Relaxed structures: P-3m1 HfTe2(0001) on P4/mbm Mo3B2(100)

11 cells of HfTe2(0001) on 8 of Mo3B2(100), with [1-100] along [01-1]; the film is strained by +4.3% and −3.2% in the plane and −0.3% along its normal. The learned potential PET-MAD placed the film on the substrate, for up to three pairs of terminations. DFT then relaxed up to 6 Å on each side of the interface, with the rest of the substrate held and the rest of the film rigid, and the same atoms of each slab alone.

The interface (64 B, 22 Hf, 96 Mo and 44 Te atoms), relaxed in r2SCAN+rVV10:
226
Lattice="3.1421 6.0104 0 -18.8527 12.0208 0 0 0 38.4" pbc="T T F"
B -3.14 2.411 7.515
B 0.002 2.411 7.515
B -12.567 8.421 7.515
B -9.424 8.421 7.515
B -6.282 8.421 7.515
B -3.14 8.421 7.515
B -15.709 14.432 7.515
B -12.567 14.432 7.515
Mo -4.715 3.976 7.822
Mo -1.573 3.976 7.822
Mo 1.569 3.976 7.822
Mo -14.141 9.986 7.822
Mo -10.999 9.986 7.822
Mo -7.857 9.986 7.822
Mo -4.715 9.986 7.822
Mo -14.141 15.997 7.822
Mo -1.571 1.036 8.515
Mo -10.997 7.046 8.515
Mo -7.855 7.046 8.515
Mo -4.713 7.046 8.515
Mo -1.571 7.046 8.515
Mo -17.282 13.057 8.515
Mo -14.14 13.057 8.515
Mo -10.997 13.057 8.515
B -6.283 5.343 8.93
B -3.141 5.343 8.93
B 0.001 5.343 8.93
B -15.71 11.354 8.93
B -12.567 11.354 8.93
B -9.425 11.354 8.93
B -6.283 11.354 8.93
B -15.71 17.364 8.93
Mo -3.144 3.031 9.669
Mo -0.002 3.031 9.669
Mo -12.57 9.041 9.669
Mo -9.428 9.041 9.669
Mo -6.286 9.041 9.669
Mo -3.144 9.041 9.669
Mo -15.712 15.051 9.669
Mo -12.57 15.051 9.669
B 0 0.703 10.23
B -9.426 6.713 10.23
B -6.284 6.713 10.23
B -3.142 6.713 10.23
B 0 6.713 10.23
B -15.71 12.724 10.23
B -12.568 12.724 10.23
B -9.426 12.724 10.23
Mo -7.854 5.011 10.703
Mo -4.712 5.011 10.703
Mo -1.569 5.011 10.703
Mo 1.573 5.011 10.703
Mo -17.28 11.021 10.703
Mo -14.138 11.021 10.703
Mo -10.996 11.021 10.703
Mo -7.854 11.021 10.703
Mo -1.571 1.947 11.611
Mo -10.997 7.958 11.611
Mo -7.855 7.958 11.611
Mo -4.713 7.958 11.611
Mo -1.571 7.958 11.611
Mo -17.282 13.968 11.611
Mo -14.139 13.968 11.611
Mo -10.997 13.968 11.611
B -3.142 3.688 11.959
B 0 3.688 11.959
B -12.568 9.698 11.959
B -9.426 9.698 11.959
B -6.284 9.698 11.959
B -3.142 9.698 11.959
B -15.71 15.708 11.959
B -12.568 15.708 11.959
Mo 0 0 12.634
Mo -9.426 6.01 12.634
Mo -6.284 6.01 12.634
Mo -3.142 6.01 12.634
Mo 0 6.01 12.634
Mo -15.711 12.021 12.634
Mo -12.568 12.021 12.634
Mo -9.426 12.021 12.634
B -3.14 2.333 13.301
B 0.006 2.326 13.302
B -12.57 8.332 13.324
B -9.43 8.336 13.326
B -6.287 8.338 13.319
B -3.146 8.341 13.31
B -15.707 14.344 13.317
B -12.57 14.342 13.321
Mo -1.561 4.039 13.648
Mo -4.706 4.038 13.657
Mo 1.575 4.032 13.654
Mo -14.141 10.039 13.677
Mo -10.997 10.041 13.679
Mo -7.857 10.041 13.671
Mo -4.714 10.053 13.671
Mo -14.139 16.048 13.664
Mo -1.563 1.053 14.582
Mo -11.004 7.042 14.634
Mo -4.716 7.048 14.624
Mo -7.853 7.059 14.61
Mo -1.566 7.067 14.575
Mo -14.14 13.05 14.616
Mo -11.002 13.044 14.624
Mo -17.276 13.052 14.606
B -6.283 5.352 14.947
B -3.132 5.358 14.929
B 0.004 5.362 14.918
B -15.698 17.359 14.926
B -15.721 11.346 14.953
B -12.573 11.343 14.962
B -9.434 11.346 14.962
B -6.28 11.358 14.956
Mo -3.115 3.025 15.614
Mo 0.009 3.013 15.617
Mo -3.154 9.042 15.629
Mo -15.695 15.026 15.644
Mo -12.567 9.012 15.663
Mo -9.438 9.02 15.672
Mo -6.275 9.023 15.661
Mo -12.589 15.023 15.66
B -0.002 0.72 16.313
B 0.01 6.724 16.349
B -9.429 6.728 16.41
B -6.276 6.736 16.394
B -3.135 6.745 16.355
B -15.722 12.729 16.402
B -12.598 12.724 16.403
B -9.432 12.725 16.395
Mo -1.566 5.008 16.641
Mo 1.575 5.002 16.617
Mo -4.691 5.002 16.656
Mo -14.184 10.993 16.674
Mo -11.019 11.003 16.733
Mo -7.856 10.992 16.673
Mo -4.718 11.016 16.706
Mo -14.133 17.008 16.701
Mo -1.578 1.939 17.536
Mo -1.556 7.988 17.495
Mo -17.303 13.999 17.536
Mo -7.845 7.953 17.6
Mo -4.686 8.025 17.617
Mo -14.18 13.953 17.639
Mo -11.022 13.984 17.562
Mo -11.006 7.974 17.658
B -3.12 3.766 17.794
B 0.021 3.81 17.759
B -12.616 9.747 17.829
B -6.297 9.76 17.841
B -3.109 9.792 17.8
B -15.741 15.789 17.802
B -9.424 9.778 17.853
B -12.6 15.764 17.857
Mo -6.146 5.894 18.64
Mo -3.001 5.891 18.619
Mo 3.075 5.953 18.561
Mo 0.03 5.862 18.719
Mo -12.624 11.827 18.654
Mo -15.748 11.898 18.727
Mo -9.397 11.942 18.665
Mo -6.265 11.852 18.676
Te 0.247 3.24 19.967
Te -1.394 7.694 20.121
Te -7.771 7.166 20.523
Te -14.688 14.127 20.52
Te -11.063 8.638 20.614
Te -4.499 9.005 20.552
Te -14.468 10.302 20.631
Te -4.496 5.124 20.678
Te -7.898 10.777 20.673
Te -11.171 12.606 20.779
Hf 1.427 7.034 20.927
Te -17.958 11.841 20.973
Hf -1.601 5.17 21.401
Hf -5.61 10.98 22.349
Hf -5.555 7.136 22.43
Hf -2.301 9.075 22.435
Hf -16.039 15.75 22.427
Hf -12.213 10.469 22.48
Hf -15.577 12.214 22.541
Hf -8.921 12.757 22.535
Hf -8.968 8.834 22.566
Hf -12.453 14.415 22.56
Te -2.561 2.994 23.008
Te 0.648 5.381 23.161
Te -2.914 6.739 23.73
Te -6.429 5.022 24.148
Te -17.186 13.926 24.089
Te -6.581 9.008 24.218
Te -13.872 16.244 24.181
Te -9.827 6.785 24.283
Te -13.376 8.587 24.286
Te -10.028 10.742 24.303
Te -13.432 12.383 24.29
Te 0.015 3.727 27.422
Te -3.699 5.366 27.422
Te -7.412 7.006 27.422
Te -0.271 7.552 27.422
Te -11.126 8.645 27.422
Te -3.984 9.191 27.422
Te -14.839 10.284 27.422
Te -7.698 10.83 27.422
Te -18.552 11.923 27.422
Te -11.411 12.47 27.422
Te -15.125 14.109 27.422
Hf -1.075 1.712 29.159
Hf -4.789 3.351 29.159
Hf -1.361 5.537 29.159
Hf -5.074 7.176 29.159
Hf -8.788 8.815 29.159
Hf -12.501 10.454 29.159
Hf -5.36 11.001 29.159
Hf -16.215 12.094 29.159
Hf -9.073 12.64 29.159
Hf -12.787 14.279 29.159
Hf -16.5 15.918 29.159
Te -2.456 3.538 30.901
Te -6.169 5.177 30.901
Te 0.972 5.723 30.901
Te -9.883 6.816 30.901
Te -2.741 7.362 30.901
Te -6.455 9.002 30.901
Te -10.168 10.641 30.901
Te -13.882 12.28 30.901
Te -17.595 13.919 30.901
Te -10.454 14.466 30.901
Te -14.167 16.105 30.901

The strained slab of P-3m1 HfTe2(0001) alone (22 Hf and 44 Te atoms), relaxed in r2SCAN+rVV10:
66
Lattice="3.1421 6.0104 0 -18.8527 12.0208 0 0 0 24" pbc="T T F"
Te 0.133 3.736 6.869
Te -3.582 5.374 6.868
Te -7.295 7.013 6.868
Te -0.153 7.561 6.869
Te -11.009 8.654 6.869
Te -3.867 9.2 6.868
Te -14.721 10.293 6.871
Te -7.581 10.84 6.869
Te -18.435 11.932 6.869
Te -11.293 12.479 6.87
Te -15.008 14.117 6.869
Hf -0.955 1.726 8.612
Hf -4.67 3.364 8.612
Hf -1.243 5.55 8.612
Hf -4.955 7.19 8.611
Hf -8.668 8.83 8.611
Hf -12.38 10.47 8.613
Hf -5.241 11.015 8.612
Hf -16.095 12.106 8.612
Hf -8.954 12.656 8.613
Hf -12.669 14.293 8.612
Hf -16.382 15.932 8.612
Te -6.048 5.188 10.349
Te 1.092 5.734 10.349
Te -2.622 7.373 10.35
Te -6.335 9.012 10.35
Te -17.474 13.929 10.35
Te -2.335 3.547 10.35
Te -9.762 6.827 10.35
Te -10.048 10.652 10.35
Te -13.761 12.293 10.352
Te -10.334 14.477 10.35
Te -14.048 16.115 10.351
Te 0 3.729 13.652
Te -3.713 5.368 13.652
Te -7.427 7.007 13.652
Te -0.285 7.554 13.652
Te -11.14 8.646 13.652
Te -3.999 9.193 13.652
Te -14.854 10.286 13.652
Te -7.712 10.832 13.652
Te -18.567 11.925 13.652
Te -11.426 12.471 13.652
Te -15.139 14.111 13.652
Hf -1.09 1.714 15.389
Hf -4.803 3.353 15.389
Hf -1.375 5.538 15.389
Hf -5.089 7.178 15.389
Hf -8.802 8.817 15.389
Hf -12.516 10.456 15.389
Hf -5.374 11.002 15.389
Hf -16.229 12.095 15.389
Hf -9.088 12.642 15.389
Hf -12.801 14.281 15.389
Hf -16.515 15.92 15.389
Te -2.47 3.539 17.132
Te -6.184 5.178 17.132
Te 0.958 5.725 17.132
Te -9.897 6.818 17.132
Te -2.756 7.364 17.132
Te -6.469 9.003 17.132
Te -10.183 10.643 17.132
Te -13.896 12.282 17.132
Te -17.61 13.921 17.132
Te -10.468 14.467 17.132
Te -14.182 16.107 17.132

The interface (64 B, 22 Hf, 96 Mo and 44 Te atoms), relaxed in r2SCAN+rVV10:
226
Lattice="3.1421 6.0104 0 -18.8527 12.0208 0 0 0 38.4" pbc="T T F"
Mo -7.855 6.934 7.581
Mo -4.713 6.934 7.581
Mo -1.57 6.934 7.581
Mo 1.572 6.934 7.581
Mo -17.281 12.945 7.581
Mo -14.139 12.945 7.581
Mo -10.997 12.945 7.581
Mo -7.855 12.945 7.581
B -6.284 5.398 7.928
B -3.142 5.398 7.928
B 0 5.398 7.928
B -15.711 11.408 7.928
B -12.569 11.408 7.928
B -9.427 11.408 7.928
B -6.285 11.408 7.928
B -15.711 17.419 7.928
Mo -3.139 3.009 8.337
Mo 0.003 3.009 8.337
Mo -12.566 9.02 8.337
Mo -9.424 9.02 8.337
Mo -6.282 9.02 8.337
Mo -3.139 9.02 8.337
Mo -15.708 15.03 8.337
Mo -12.566 15.03 8.337
B 0 0.691 9.158
B -9.426 6.701 9.158
B -6.284 6.701 9.158
B -3.142 6.701 9.158
B 0.001 6.701 9.158
B -15.71 12.712 9.158
B -12.568 12.712 9.158
B -9.426 12.712 9.158
Mo -4.713 4.936 9.513
Mo -1.571 4.936 9.513
Mo 1.571 4.936 9.513
Mo -14.139 10.946 9.513
Mo -10.997 10.946 9.513
Mo -7.855 10.946 9.513
Mo -4.713 10.946 9.513
Mo -14.139 16.956 9.513
Mo -1.572 1.992 10.336
Mo -10.998 8.002 10.336
Mo -7.856 8.002 10.336
Mo -4.714 8.002 10.336
Mo -1.572 8.002 10.336
Mo -17.282 14.012 10.336
Mo -14.14 14.012 10.336
Mo -10.998 14.012 10.336
B -3.143 3.67 10.743
B -0.001 3.67 10.743
B -12.569 9.68 10.743
B -9.427 9.68 10.743
B -6.285 9.68 10.743
B -3.143 9.68 10.743
B -15.711 15.691 10.743
B -12.569 15.691 10.743
Mo -6.284 6.007 11.451
Mo -3.142 6.007 11.451
Mo 0 6.007 11.451
Mo 3.143 6.007 11.451
Mo -15.71 12.018 11.451
Mo -12.568 12.018 11.451
Mo -9.426 12.018 11.451
Mo -6.284 12.018 11.451
B -3.142 2.329 12.078
B 0 2.329 12.078
B -12.568 8.339 12.078
B -9.426 8.339 12.078
B -6.284 8.339 12.078
B -3.142 8.339 12.078
B -15.71 14.35 12.078
B -12.568 14.35 12.078
Mo -4.713 4.043 12.462
Mo -1.571 4.043 12.462
Mo 1.571 4.043 12.462
Mo -14.139 10.054 12.462
Mo -10.997 10.054 12.462
Mo -7.855 10.054 12.462
Mo -4.713 10.054 12.462
Mo -14.139 16.064 12.462
Mo -1.573 7.05 13.35
Mo -10.992 13.062 13.346
Mo -1.57 1.048 13.355
Mo -10.998 7.05 13.356
Mo -7.855 7.052 13.351
Mo -4.715 7.057 13.355
Mo -17.277 13.062 13.35
Mo -14.14 13.062 13.354
B -6.286 5.322 13.773
B -3.143 5.325 13.774
B -0.001 5.325 13.77
B -15.708 11.334 13.768
B -12.565 11.336 13.777
B -9.429 11.33 13.777
B -6.286 11.335 13.778
B -15.707 17.347 13.771
Mo -3.136 3.012 14.405
Mo 0.001 3.015 14.403
Mo -12.57 9.022 14.407
Mo -9.422 9.017 14.404
Mo -6.279 9.025 14.41
Mo -3.141 9.017 14.407
Mo -15.71 15.033 14.4
Mo -12.573 15.027 14.398
B 0.001 0.668 15.095
B -9.423 6.669 15.105
B -6.287 6.669 15.089
B -3.144 6.673 15.104
B 0.002 6.675 15.092
B -15.707 12.682 15.095
B -12.564 12.676 15.094
B -9.425 12.671 15.092
Mo -4.714 4.996 15.493
Mo -1.575 4.999 15.517
Mo 1.573 5.002 15.49
Mo -17.274 11.018 15.498
Mo -14.143 11.011 15.509
Mo -10.995 11.005 15.528
Mo -7.86 11.009 15.514
Mo -4.711 11.005 15.524
Mo -1.566 1.903 16.319
Mo -11.001 7.92 16.299
Mo -7.842 7.92 16.31
Mo -4.722 7.904 16.317
Mo -1.559 7.91 16.301
Mo -17.274 13.93 16.298
Mo -14.141 13.922 16.299
Mo -10.996 13.918 16.289
B -3.111 3.695 16.712
B -0.016 3.699 16.706
B -12.575 9.713 16.696
B -9.434 9.707 16.696
B -6.268 9.715 16.721
B -3.165 9.697 16.698
B -15.68 15.725 16.687
B -12.579 15.716 16.672
Mo 0.02 0.035 17.51
Mo -9.413 6.049 17.542
Mo -6.286 6.025 17.511
Mo -0.006 6.037 17.507
Mo -12.561 12.068 17.533
Mo -3.116 6.035 17.553
Mo -15.729 12.088 17.558
Mo -9.437 12.075 17.564
B -3.139 2.344 17.908
B 0.01 2.362 17.904
B -9.447 8.339 17.853
B -3.156 8.348 17.892
B -12.57 8.356 17.88
B -6.315 8.357 17.912
B -15.682 14.396 17.903
B -12.555 14.366 17.865
Mo -4.735 3.923 18.242
Mo 1.596 3.943 18.246
Mo -14.157 9.912 18.261
Mo -11.01 9.895 18.335
Mo -7.893 9.944 18.283
Mo -14.091 15.955 18.29
Mo -1.557 3.897 18.358
Mo -4.717 9.86 18.357
Te -12.76 11.085 20.309
Te -5.882 11.542 20.38
Te -9.526 13.016 20.429
Te -1.95 5.991 20.485
Te -5.567 7.549 20.52
Te -16.855 12.482 20.49
Te -9.151 9.258 20.611
Te -1.691 2.159 20.685
Te -13.566 14.711 20.741
Te -5.282 3.799 20.837
Te 1.7 4.362 20.882
Hf -11.532 9.042 22.168
Hf -4.632 9.625 22.284
Hf -8.176 11.328 22.349
Hf -11.739 13.014 22.261
Hf -7.803 7.436 22.379
Hf -15.679 10.749 22.437
Hf -0.239 0.435 22.454
Hf -0.724 4.196 22.462
Hf -4.216 5.892 22.473
Hf -0.809 7.918 22.501
Hf -15.84 14.418 22.523
Te -13.882 9.016 23.892
Te -10.211 7.33 24.003
Te -10.556 11.097 23.975
Te -14.172 12.659 23.952
Te -6.593 5.588 24.094
Te -3.188 7.898 24.131
Te -6.852 9.497 24.091
Te 0.733 2.396 24.229
Te -2.961 3.99 24.211
Te 0.576 6.143 24.177
Te -14.683 16.514 24.184
Te -1.494 2.191 27.351
Te -5.207 3.83 27.351
Te 1.934 4.377 27.351
Te -1.779 6.016 27.351
Te -5.493 7.655 27.351
Te -9.206 9.294 27.351
Te -12.92 10.934 27.351
Te -5.778 11.48 27.351
Te -16.633 12.573 27.351
Te -9.492 13.119 27.351
Te -13.205 14.758 27.351
Hf -0.118 0.382 29.088
Hf -0.404 4.206 29.088
Hf -4.117 5.846 29.088
Hf -7.831 7.485 29.088
Hf -0.689 8.031 29.088
Hf -11.544 9.124 29.088
Hf -4.403 9.67 29.088
Hf -15.258 10.763 29.088
Hf -8.116 11.31 29.088
Hf -11.83 12.949 29.088
Hf -15.543 14.588 29.088
Te 0.977 2.381 30.83
Te -2.737 4.02 30.83
Te -6.45 5.659 30.83
Te 0.691 6.205 30.83
Te -10.164 7.298 30.83
Te -3.022 7.845 30.83
Te -13.877 8.938 30.83
Te -6.736 9.484 30.83
Te -10.449 11.123 30.83
Te -14.163 12.762 30.83
Te -14.448 16.587 30.83

The interface (64 B, 22 Hf, 96 Mo and 44 Te atoms), relaxed in r2SCAN+rVV10:
226
Lattice="3.1421 6.0104 0 -18.8527 12.0208 0 0 0 38.4" pbc="T T F"
Mo -0.004 0.13 7.474
Mo -9.43 6.141 7.474
Mo -6.288 6.141 7.474
Mo -3.146 6.141 7.474
Mo -0.004 6.141 7.474
Mo -15.714 12.151 7.474
Mo -12.572 12.151 7.474
Mo -9.43 12.151 7.474
B -3.146 2.267 8.168
B -0.004 2.267 8.168
B -12.572 8.277 8.168
B -9.43 8.277 8.168
B -6.288 8.277 8.168
B -3.146 8.277 8.168
B -15.714 14.288 8.168
B -12.572 14.288 8.168
Mo -4.711 4.006 8.495
Mo -1.569 4.006 8.495
Mo 1.573 4.006 8.495
Mo -14.138 10.017 8.495
Mo -10.995 10.017 8.495
Mo -7.853 10.017 8.495
Mo -4.711 10.017 8.495
Mo -14.138 16.027 8.495
Mo -7.856 6.992 9.325
Mo -4.714 6.992 9.325
Mo -1.572 6.992 9.325
Mo 1.57 6.992 9.325
Mo -17.283 13.002 9.325
Mo -14.141 13.002 9.325
Mo -10.998 13.002 9.325
Mo -7.856 13.002 9.325
B -6.286 5.27 9.668
B -3.144 5.27 9.668
B -0.001 5.27 9.668
B -15.712 11.28 9.668
B -12.57 11.28 9.668
B -9.428 11.28 9.668
B -6.286 11.28 9.668
B -15.712 17.291 9.668
Mo -3.144 2.999 10.396
Mo -0.002 2.999 10.396
Mo -12.571 9.009 10.396
Mo -9.429 9.009 10.396
Mo -6.286 9.009 10.396
Mo -3.144 9.009 10.396
Mo -15.713 15.02 10.396
Mo -12.571 15.02 10.396
B 0 0.673 11.09
B -9.426 6.684 11.09
B -6.284 6.684 11.09
B -3.142 6.684 11.09
B 0 6.684 11.09
B -15.711 12.694 11.09
B -12.568 12.694 11.09
B -9.426 12.694 11.09
Mo -4.714 4.98 11.431
Mo -1.571 4.98 11.431
Mo 1.571 4.98 11.431
Mo -14.14 10.991 11.431
Mo -10.998 10.991 11.431
Mo -7.856 10.991 11.431
Mo -4.714 10.991 11.431
Mo -14.14 17.001 11.431
Mo -1.571 1.969 12.358
Mo -10.997 7.979 12.358
Mo -7.855 7.979 12.358
Mo -4.713 7.979 12.358
Mo -1.571 7.979 12.358
Mo -17.282 13.99 12.358
Mo -14.139 13.99 12.358
Mo -10.997 13.99 12.358
B -3.142 3.682 12.715
B 0 3.682 12.715
B -12.568 9.692 12.715
B -9.426 9.692 12.715
B -6.284 9.692 12.715
B -3.142 9.692 12.715
B -15.711 15.703 12.715
B -12.568 15.703 12.715
Mo 0 0 13.392
Mo -9.426 6.01 13.392
Mo -6.284 6.01 13.392
Mo -3.142 6.01 13.392
Mo 0 6.01 13.392
Mo -15.711 12.021 13.392
Mo -12.568 12.021 13.392
Mo -9.426 12.021 13.392
B -3.148 2.333 14.075
B -0.008 2.333 14.063
B -12.566 8.345 14.085
B -9.423 8.337 14.069
B -6.284 8.336 14.071
B -3.141 8.34 14.075
B -12.567 14.347 14.063
B -15.719 14.361 14.065
Mo -4.714 4.077 14.424
Mo -1.573 4.072 14.43
Mo 1.57 4.076 14.422
Mo -14.133 10.067 14.414
Mo -11.005 10.074 14.43
Mo -7.852 10.088 14.434
Mo -4.712 10.077 14.431
Mo -14.142 16.097 14.432
Mo -1.577 1.035 15.33
Mo -4.713 7.044 15.338
Mo -17.288 13.072 15.349
Mo -14.146 13.062 15.301
Mo -7.852 7.013 15.361
Mo -1.567 7.036 15.382
Mo -11.006 7.053 15.354
Mo -10.991 13.054 15.359
B -6.301 5.338 15.803
B -3.126 5.351 15.797
B -0.002 5.353 15.799
B -15.713 11.358 15.751
B -12.569 11.35 15.762
B -9.427 11.35 15.801
B -6.282 11.353 15.816
B -15.714 17.38 15.764
Mo -0.001 3.013 16.328
Mo -9.4 9.009 16.329
Mo -6.287 9.013 16.338
Mo -12.585 15.001 16.332
Mo -3.147 3.001 16.35
Mo -12.581 9.033 16.446
Mo -3.142 9.001 16.355
Mo -15.724 15.03 16.365
B 0.016 0.714 17.114
B -9.412 6.695 17.114
B -6.287 6.69 17.133
B -3.133 6.708 17.143
B 0.01 6.716 17.138
B -15.71 12.725 17.053
B -12.588 12.669 17.089
B -9.468 12.701 17.108
Mo -14.187 11.008 17.42
Mo -4.694 4.992 17.461
Mo 1.589 5.008 17.476
Mo -17.276 11.035 17.476
Mo -11.036 10.99 17.518
Mo -1.554 5.013 17.593
Mo -7.873 11.038 17.558
Mo -4.706 10.986 17.634
Mo -1.539 2.031 18.188
Mo -11.019 7.977 18.209
Mo -4.727 8.011 18.213
Mo -14.144 13.98 18.16
Mo -7.871 8.077 18.257
Mo -11.039 14.029 18.294
B 0.033 3.64 18.44
Mo -1.556 8.125 18.395
Mo -17.259 14.123 18.362
B -12.588 15.731 18.41
B -3.117 3.647 18.482
B -9.47 9.626 18.46
B -6.307 9.619 18.474
B -3.14 9.621 18.487
B -15.635 15.681 18.523
B -12.606 9.54 18.732
Te -11.79 11.068 20.285
Te -16.458 12.147 20.293
Te -8.088 12.276 20.336
Te -12.74 14.518 20.488
Te -1.23 5.557 20.696
Te -16.469 15.987 20.705
Te -1.105 1.714 20.846
Te -4.785 11.025 20.753
Te -4.674 7.167 20.863
Te -8.107 8.715 20.891
Te -4.492 3.305 20.96
Hf -12.931 8.463 21.035
Hf -14.007 12.325 21.826
Hf -9.583 10.678 22.312
Hf -17.532 13.92 22.386
Hf -14.099 16.282 22.389
Hf 0.977 5.689 22.566
Hf -9.297 6.765 22.564
Hf -2.216 3.579 22.686
Hf -5.803 5.171 22.658
Hf -2.414 7.306 22.687
Hf -5.866 9.041 22.664
Te -11.258 12.685 23.238
Te -14.539 10.163 23.418
Te -11.14 8.711 23.539
Te -14.988 14.026 23.877
Te -7.485 10.901 24.211
Te -18.526 11.917 24.199
Te 0.139 3.641 24.312
Te -3.541 5.365 24.419
Te -7.124 7.07 24.356
Te -0.104 7.528 24.401
Te -3.689 9.204 24.43
Te -0.904 1.722 27.473
Te -4.617 3.361 27.473
Te -1.19 5.547 27.473
Te -4.903 7.186 27.473
Te -8.616 8.825 27.473
Te -12.33 10.464 27.473
Te -5.189 11.011 27.473
Te -16.043 12.104 27.473
Te -8.902 12.65 27.473
Te -12.616 14.289 27.473
Te -16.329 15.928 27.473
Hf -2.279 3.531 29.21
Hf -5.993 5.171 29.21
Hf 1.148 5.717 29.21
Hf -9.706 6.81 29.21
Hf -2.565 7.356 29.21
Hf -6.279 8.996 29.21
Hf -9.992 10.635 29.21
Hf -13.705 12.274 29.21
Hf -17.419 13.913 29.21
Hf -10.278 14.46 29.21
Hf -13.991 16.099 29.21
Te 0.053 3.718 30.952
Te -3.66 5.357 30.952
Te -7.373 6.996 30.952
Te -0.232 7.543 30.952
Te -11.087 8.636 30.952
Te -3.946 9.182 30.952
Te -14.8 10.275 30.952
Te -7.659 10.821 30.952
Te -18.514 11.914 30.952
Te -11.372 12.46 30.952
Te -15.086 14.1 30.952
